Relaxed point defects in Na4Sn2Si3O12 (R-3c)

Each is one defect in a periodic cell, named by the atoms that it adds and removes. Nearby atoms may have rearranged, and its site needn't be the most stable one. Unless it was free, the lattice is the bulk crystal's, which may come from another functional.

One Si vacancy (Na16O48Si11Sn8, net moment 2 μB), relaxed in r2SCAN:
83
Lattice="4.5354 7.8555 0 4.5354 -7.8555 0 4.5354 2.6185 -14.5439" pbc="T T T"
Na 13.438 2.628 -14.5
Sn 9.086 -0.023 -14.078
O 10.863 5.077 -14.067
O 8.455 7.072 -14.078
O 8.008 3.951 -13.911
Na 6.196 0.287 -12.895
O 8.413 1.435 -12.8
Na 5.903 5.216 -12.807
Si 7.194 -2.687 -12.703
O 8.153 -1.365 -12.719
O 10.658 -0.024 -12.746
O 6.127 2.744 -12.694
Si 7.763 2.916 -12.683
Si 7.726 7.561 -12.693
O 8.046 -4.08 -12.557
O 8.472 8.917 -12.198
O 7.81 6.344 -11.628
O 6.266 -2.532 -11.375
Na 10.508 2.224 -11.448
O 8.416 3.487 -11.29
Sn 4.682 2.727 -11.222
Na 9.088 -0.479 -10.891
O 5.489 4.482 -10.608
Sn 9.007 5.264 -10.485
O 5.854 1.554 -10.124
O 7.714 -4.848 -9.708
O 5.043 -0.943 -9.407
O 9.857 1.076 -9.286
Na 7.399 -2.533 -9.221
O 7.539 -0.06 -9.136
Si 5.959 0.338 -9.072
Na 7.942 2.618 -9.09
Si 5.959 4.899 -9.108
O 7.539 5.297 -9.044
Na 7.399 7.77 -8.958
O 9.857 4.161 -8.893
O 9.579 -1.675 -8.773
O 3.179 2.229 -8.471
O 5.854 3.683 -8.055
Sn 9.007 -0.027 -7.694
O 5.489 0.755 -7.572
Na 4.553 -2.139 -7.288
Sn 4.682 2.51 -6.957
O 8.416 1.75 -6.89
O 6.266 7.769 -6.805
Na 5.973 -4.842 -6.732
O 7.81 -1.107 -6.552
O 3.936 4.175 -5.982
O 3.51 1.461 -5.623
Si 7.726 -2.324 -5.487
O 3.618 -1.254 -5.46
Si 2.658 0.069 -5.476
Si 7.763 2.321 -5.497
O 6.127 2.493 -5.486
O 6.123 -2.594 -5.433
Na 5.903 0.021 -5.373
O 8.413 3.802 -5.38
Na 6.196 4.95 -5.285
O 8.008 1.286 -4.269
Sn 4.55 -2.596 -4.101
O 8.455 -1.835 -4.102
O 1.793 0.16 -4.112
Na 4.367 2.609 -3.68
O 5.287 -0.884 -3.312
Sn 9.077 -0.056 -3.205
O 7.296 5.13 -3.157
O 5.542 -3.859 -2.918
O 5.128 -6.381 -1.9
Si 5.839 -0.318 -1.89
O 7.47 -0.152 -1.899
Na 7.355 2.314 -1.865
Na 7.769 -2.618 -1.818
Na 2.82 0.305 -1.771
O 5.456 3.89 -1.842
Si 6.389 5.237 -1.818
O 5.456 6.584 -1.794
Si 5.839 -4.919 -1.746
O 5.128 1.144 -1.735
O 2.934 2.77 -1.737
O 5.542 -1.378 -0.718
O 2.761 -2.512 -0.479
Sn 4.541 2.675 -0.431
O 5.287 -4.353 -0.324
